Relaxed structures: P213 RuGe(100) on P43212 ZnP2(001)

1 cell of RuGe(100) on 1 of ZnP2(001), with [010] along [100]; the film is strained by +4.0% and +4.0% in the plane and −3.7% along its normal. The learned potential PET-MAD placed the film on the substrate, for up to three pairs of terminations. DFT then relaxed up to 6 Å on each side of the interface, with the rest of the substrate held and the rest of the film rigid, and the same atoms of each slab alone.

The interface (20 Ge, 16 P, 20 Ru and 8 Zn atoms), relaxed in r2SCAN+rVV10:
64
Lattice="5.0366 0 0 0 5.0366 0 0 0 53.76" pbc="T T F"
P 3.63 1.012 6.805
Zn 2.032 4.403 7.212
P 0.034 0.035 8.2
P 2.632 2.392 8.154
P 0.971 1.59 9.398
Zn 4.339 3.268 9.544
Zn 1.743 0.681 11.397
P 3.431 4.037 11.551
P 4.995 4.94 12.745
P 2.56 2.422 12.78
P 4.124 1.519 13.973
Zn 0.775 3.2 14.127
Zn 3.2 0.775 15.988
P 1.519 4.124 16.142
P 2.422 2.56 17.336
P 4.94 4.995 17.371
P 4.034 3.43 18.575
Zn 0.679 1.749 18.711
Zn 3.227 4.306 20.591
P 1.554 0.968 20.72
P 4.998 0.093 21.939
P 2.439 2.553 21.981
P 0.741 3.424 23.041
Zn 4.001 1.592 23.566
Ru 0.401 3.139 25.193
Ge 1.419 0.781 25.286
Ge 2.957 3.419 25.863
Ru 3.974 0.728 26.099
Ru 1.603 1.945 27.459
Ge 0.449 4.292 27.48
Ge 3.887 1.74 28.326
Ru 2.741 4.487 28.458
Ru 0.221 3.258 29.683
Ge 1.342 0.956 29.813
Ge 2.962 3.496 30.652
Ru 4.101 0.719 30.792
Ru 1.594 1.982 32.003
Ge 0.493 4.29 32.143
Ge 3.904 1.746 32.983
Ru 2.771 4.519 33.123
Ru 0.235 3.257 34.339
Ge 1.339 0.95 34.47
Ge 2.962 3.496 35.317
Ru 4.101 0.719 35.457
Ru 1.594 1.982 36.668
Ge 0.493 4.29 36.808
Ge 3.904 1.746 37.648
Ru 2.771 4.519 37.788
Ru 0.235 3.257 39.004
Ge 1.339 0.95 39.135
Ge 2.962 3.496 39.982
Ru 4.101 0.719 40.122
Ru 1.594 1.982 41.333
Ge 0.493 4.29 41.473
Ge 3.904 1.746 42.313
Ru 2.769 4.51 42.475
Ru 0.24 3.26 43.667
Ge 1.356 0.971 43.777
Ge 2.971 3.419 44.632
Ru 4.133 0.777 44.757
Ru 1.461 1.958 45.994
Ge 0.569 4.341 46.244
Ru 3.053 4.375 46.85
Ge 3.749 1.911 46.951

The strained slab of P213 RuGe(100) alone (20 Ge and 20 Ru atoms), relaxed in r2SCAN+rVV10:
40
Lattice="5.0366 0 0 0 5.0366 0 0 0 35.84" pbc="T T F"
Ge 1.121 0.876 7.03
Ru 0.473 3.41 7.129
Ge 3.032 3.345 7.672
Ru 3.901 0.712 8.02
Ru 1.546 1.936 9.249
Ge 0.419 4.313 9.351
Ge 3.804 1.745 10.2
Ru 2.694 4.477 10.322
Ru 0.174 3.243 11.531
Ge 1.29 0.959 11.649
Ge 2.915 3.488 12.507
Ru 4.054 0.711 12.647
Ru 1.546 1.975 13.858
Ge 0.445 4.282 13.998
Ge 3.857 1.738 14.838
Ru 2.723 4.511 14.979
Ru 0.187 3.249 16.195
Ge 1.292 0.942 16.326
Ge 2.915 3.488 17.172
Ru 4.054 0.711 17.312
Ru 1.546 1.975 18.523
Ge 0.445 4.282 18.663
Ge 3.857 1.738 19.503
Ru 2.723 4.511 19.644
Ru 0.187 3.249 20.86
Ge 1.292 0.942 20.991
Ge 2.915 3.488 21.837
Ru 4.054 0.711 21.977
Ru 1.546 1.975 23.188
Ge 0.445 4.282 23.328
Ge 3.857 1.738 24.168
Ru 2.721 4.502 24.33
Ru 0.193 3.253 25.523
Ge 1.308 0.963 25.633
Ge 2.923 3.412 26.487
Ru 4.085 0.769 26.612
Ru 1.413 1.95 27.849
Ge 0.522 4.334 28.099
Ru 3.005 4.367 28.705
Ge 3.701 1.903 28.806
